Relaxed surfaces of Pt5Pd2Hg2Bi4Te2 (R-3m)

Miller indices refer to the conventional cell with roughly a = 4.3 Å, c = 62.2 Å. A slab's termination, or an adsorbate's site, needn't be the most stable one. Unless it was free, the lattice is the bulk crystal's, which may come from another functional.

A (0001) slab (4 Bi, 2 Hg, 2 Pd, 5 Pt and 2 Te atoms), relaxed in r2SCAN:
15
Lattice="4.3298 0 0 -2.1649 3.7497 0 0 0 33.6944" pbc="T T F"
Hg 0 0 7.232
Pd 0 2.5 8.507
Te 2.165 1.25 9.965
Pt 0 2.5 11.247
Bi 0 0 12.64
Pt 0 2.5 14.061
Bi 2.165 1.25 15.458
Pt 0 2.5 16.847
Bi 0 0 18.237
Pt 0 2.5 19.634
Bi 2.165 1.25 21.054
Pt 0 2.5 22.448
Te 0 0 23.73
Pd 0 2.5 25.188
Hg 2.165 1.25 26.463

A (0001) slab with O added as an adsorbate (12 Bi, 6 Hg, 1 O, 6 Pd, 15 Pt and 6 Te atoms), relaxed in r2SCAN with the first 36 atoms held:
46
Lattice="0 7.4995 0 -6.4947 3.7497 0 0 0 33.6944" pbc="T T F"
Hg 0 0 5.982
Hg -2.165 3.75 5.982
Hg -4.33 7.499 5.982
Pd -4.33 2.5 7.257
Pd 0 2.5 7.257
Pd -2.165 6.25 7.257
Te -2.165 1.25 8.715
Te -4.33 5 8.715
Te 0 5 8.715
Pt -4.33 2.5 9.997
Pt 0 2.5 9.997
Pt -2.165 6.25 9.997
Bi 0 0 11.39
Bi -2.165 3.75 11.39
Bi -4.33 7.499 11.39
Pt -4.33 2.5 12.811
Pt 0 2.5 12.811
Pt -2.165 6.25 12.811
Bi -2.165 1.25 14.208
Bi -4.33 5 14.208
Bi 0 5 14.208
Pt -4.33 2.5 15.597
Pt 0 2.5 15.597
Pt -2.165 6.25 15.597
Bi 0 0 16.987
Bi -2.165 3.75 16.987
Bi -4.33 7.499 16.987
Pt -4.33 2.5 18.384
Pt 0 2.5 18.384
Pt -2.165 6.25 18.384
Bi -2.165 1.25 19.804
Bi -4.33 5 19.804
Bi 0 5 19.804
Pt -4.33 2.5 21.198
Pt 0 2.5 21.198
Pt -2.165 6.25 21.198
Te 0 0 22.286
Te -2.166 3.749 22.514
Te -4.331 7.499 22.514
Pd -0.001 3.074 23.951
Pd -2.667 5.96 23.951
Pd -3.833 9.711 23.951
Hg -4.719 4.775 25.156
Hg -0.002 5.445 25.154
Hg -1.78 8.525 25.154
O -0.003 7.497 25.894

A (0001) slab (12 Bi, 6 Hg, 6 Pd, 15 Pt and 6 Te atoms), relaxed in r2SCAN with the first 36 atoms held:
45
Lattice="0 7.4995 0 -6.4947 3.7497 0 0 0 33.6944" pbc="T T F"
Hg 0 0 5.982
Hg -2.165 3.75 5.982
Hg -4.33 7.499 5.982
Pd -4.33 2.5 7.257
Pd 0 2.5 7.257
Pd -2.165 6.25 7.257
Te -2.165 1.25 8.715
Te -4.33 5 8.715
Te 0 5 8.715
Pt -4.33 2.5 9.997
Pt 0 2.5 9.997
Pt -2.165 6.25 9.997
Bi 0 0 11.39
Bi -2.165 3.75 11.39
Bi -4.33 7.499 11.39
Pt -4.33 2.5 12.811
Pt 0 2.5 12.811
Pt -2.165 6.25 12.811
Bi -2.165 1.25 14.208
Bi -4.33 5 14.208
Bi 0 5 14.208
Pt -4.33 2.5 15.597
Pt 0 2.5 15.597
Pt -2.165 6.25 15.597
Bi 0 0 16.987
Bi -2.165 3.75 16.987
Bi -4.33 7.499 16.987
Pt -4.33 2.5 18.384
Pt 0 2.5 18.384
Pt -2.165 6.25 18.384
Bi -2.165 1.25 19.804
Bi -4.33 5 19.804
Bi 0 5 19.804
Pt -4.33 2.5 21.198
Pt 0 2.5 21.198
Pt -2.165 6.25 21.198
Te 0 0 22.213
Te -2.165 3.75 22.525
Te -4.33 7.499 22.525
Pd -3.877 2.238 23.984
Pd 0 3.023 23.984
Pd -2.619 5.987 23.984
Hg -1.625 0.938 25.069
Hg -4.871 4.687 25.07
Hg -0.001 5.623 25.069
